Relaxed structures: P4/nmm SmSF(001) on F-43m GaAs(100)

2 cells of SmSF(001) on 2 of GaAs(100), with [1-10] along [001]; the film is strained by +3.3% and +3.3% in the plane and −2.8% along its normal. The learned potential PET-MAD placed the film on the substrate, for up to three pairs of terminations. DFT then relaxed up to 6 Å on each side of the interface, with the rest of the substrate held and the rest of the film rigid, and the same atoms of each slab alone.

The interface (16 As, 12 F, 16 Ga, 12 S and 12 Sm atoms), relaxed in r2SCAN+rVV10:
68
Lattice="3.9949 3.9949 0 -3.9949 3.9949 0 0 0 53.76" pbc="T T F"
Ga -3.994 3.994 6.888
As -0.006 2.286 6.982
As -0.003 5.702 6.982
Ga 1.994 1.995 8.49
Ga 1.993 5.991 8.489
As -2 3.992 9.938
As 1.999 3.991 9.936
Ga 0 0 11.345
Ga 0 3.995 11.345
As 0 1.998 12.757
As 0 5.992 12.757
Ga -1.998 1.998 14.17
Ga 1.998 1.998 14.17
As -1.998 3.995 15.582
As 1.997 3.995 15.582
Ga 0 0 16.995
Ga 0 3.995 16.995
As 0 1.998 18.407
As 0 5.992 18.407
Ga -1.998 1.998 19.819
Ga 1.998 1.998 19.819
As -1.998 3.995 21.232
As 1.997 3.995 21.232
Ga 0 3.995 22.63
Ga 0 0 22.655
As 0 2.016 24.051
As 0 5.974 24.051
Ga -1.998 1.998 25.476
Ga 1.997 1.998 25.476
As -2.286 3.995 26.909
As 2.284 3.995 26.909
Ga -0.001 3.995 27.411
S -0.001 2.135 29.194
S -0.001 5.855 29.194
Sm -2.018 3.996 30.03
Sm 2.016 3.995 30.03
F -1.999 1.998 31.527
F 1.996 1.999 31.527
F 3.993 3.996 31.469
F -0.002 3.996 31.582
Sm -0.002 2.011 33.028
Sm -0.002 5.981 33.028
S -2 3.996 33.838
S 1.995 3.996 33.838
S -0.002 1.997 35.834
S -0.002 5.992 35.834
Sm -1.999 3.995 36.65
Sm 1.996 3.995 36.65
F -1.999 1.998 38.168
F 1.996 1.998 38.168
F -0.002 3.995 38.168
F 3.993 3.995 38.168
Sm -0.002 1.999 39.686
Sm -0.002 5.993 39.686
S -2 3.996 40.502
S 1.995 3.996 40.502
S -0.002 1.997 42.498
S -0.002 5.992 42.498
Sm -2.004 3.994 43.26
Sm 1.991 3.994 43.26
F -0.002 0.001 44.722
F -2 2.002 44.721
F 1.995 2.002 44.721
F -0.002 3.996 44.722
Sm -0.005 1.999 46.165
Sm -0.005 5.994 46.165
S -2.006 4.003 47.051
S 1.989 4.003 47.051

The strained slab of P4/nmm SmSF(001) alone (12 F, 12 S and 12 Sm atoms), relaxed in r2SCAN+rVV10:
36
Lattice="3.9949 3.9949 0 -3.9949 3.9949 0 0 0 32" pbc="T T F"
S -0.002 1.996 6.982
S -0.002 5.991 6.982
Sm -2 3.994 7.875
Sm 1.995 3.994 7.875
F 1.995 1.996 9.373
F -0.002 3.994 9.373
F 3.993 3.994 9.373
F 1.995 5.991 9.373
Sm -0.002 1.996 10.863
Sm -0.002 5.991 10.863
S -2 3.993 11.673
S 1.995 3.993 11.673
S -0.002 1.994 13.669
S -0.002 5.989 13.669
Sm -1.999 3.992 14.485
Sm 1.996 3.992 14.485
F 1.996 1.996 16.003
F -0.002 3.992 16.003
F 1.996 5.991 16.003
F -0.002 7.987 16.003
Sm -0.002 1.996 17.521
Sm -0.002 5.991 17.521
S -2 3.993 18.338
S 1.995 3.993 18.338
S -0.002 1.994 20.333
S -0.002 5.989 20.333
Sm -2.004 3.991 21.095
Sm 1.991 3.991 21.095
F 1.994 1.999 22.556
F -0.002 3.994 22.557
F 3.993 3.994 22.557
F 1.994 5.994 22.556
Sm -0.005 1.996 24
Sm -0.006 5.991 24
S -2.006 4 24.886
S 1.989 4 24.886

The interface (16 As, 12 F, 16 Ga, 12 S and 12 Sm atoms), relaxed in r2SCAN+rVV10:
68
Lattice="3.9949 3.9949 0 -3.9949 3.9949 0 0 0 56" pbc="T T F"
As 0.002 5.972 7.132
Ga -1.498 5.989 8.917
Ga 1.494 5.989 8.924
As -1.999 3.994 10.243
As 1.998 3.991 10.245
Ga 0 0.022 11.677
Ga -0.001 3.974 11.676
As 0 1.998 13.091
As 0 5.992 13.091
Ga -1.998 1.998 14.504
Ga 1.998 1.998 14.504
As -1.998 3.995 15.916
As 1.997 3.995 15.916
Ga 0 0 17.329
Ga 0 3.995 17.329
As 0 1.998 18.741
As 0 5.992 18.741
Ga -1.998 1.998 20.154
Ga 1.998 1.998 20.154
As -1.998 3.995 21.566
As 1.997 3.995 21.566
Ga 0 0 22.978
Ga 0 3.995 22.978
As -0.002 2.01 24.372
As -0.002 5.983 24.386
Ga -1.99 2.004 25.788
Ga 1.986 2.005 25.787
As -2.057 4.002 27.189
As 2.05 4.002 27.189
Ga -0.004 3.999 28.468
Ga -0.004 0.065 28.724
S -0.007 5.81 29.901
As -0.007 2.195 30.015
S -0.007 7.883 31.989
Sm -1.981 5.869 32.111
Sm 1.96 5.87 32.108
F -1.534 3.851 33.262
F 1.522 3.852 33.267
F -0.006 1.96 33.704
F -0.008 5.756 33.683
Sm -0.01 7.876 35.013
Sm -0.009 3.857 35.111
S -2.006 5.859 35.862
S 1.989 5.859 35.862
S -0.008 3.86 37.858
S -0.008 7.855 37.858
Sm -2.005 5.857 38.674
Sm 1.99 5.857 38.674
F -0.008 1.862 40.192
F -2.005 3.861 40.192
F 1.99 3.861 40.192
F -0.008 5.857 40.192
Sm -0.008 3.861 41.71
Sm -0.008 7.856 41.71
S -2.006 5.859 42.527
S 1.989 5.859 42.527
S -0.008 3.86 44.522
S -0.008 7.855 44.522
Sm -2.01 5.857 45.284
Sm 1.985 5.857 45.284
F -0.008 1.864 46.746
F -2.007 3.864 46.745
F 1.989 3.864 46.745
F -0.008 5.859 46.746
Sm -0.012 3.861 48.189
Sm -0.012 7.856 48.189
S -2.012 5.866 49.075
S 1.983 5.866 49.075
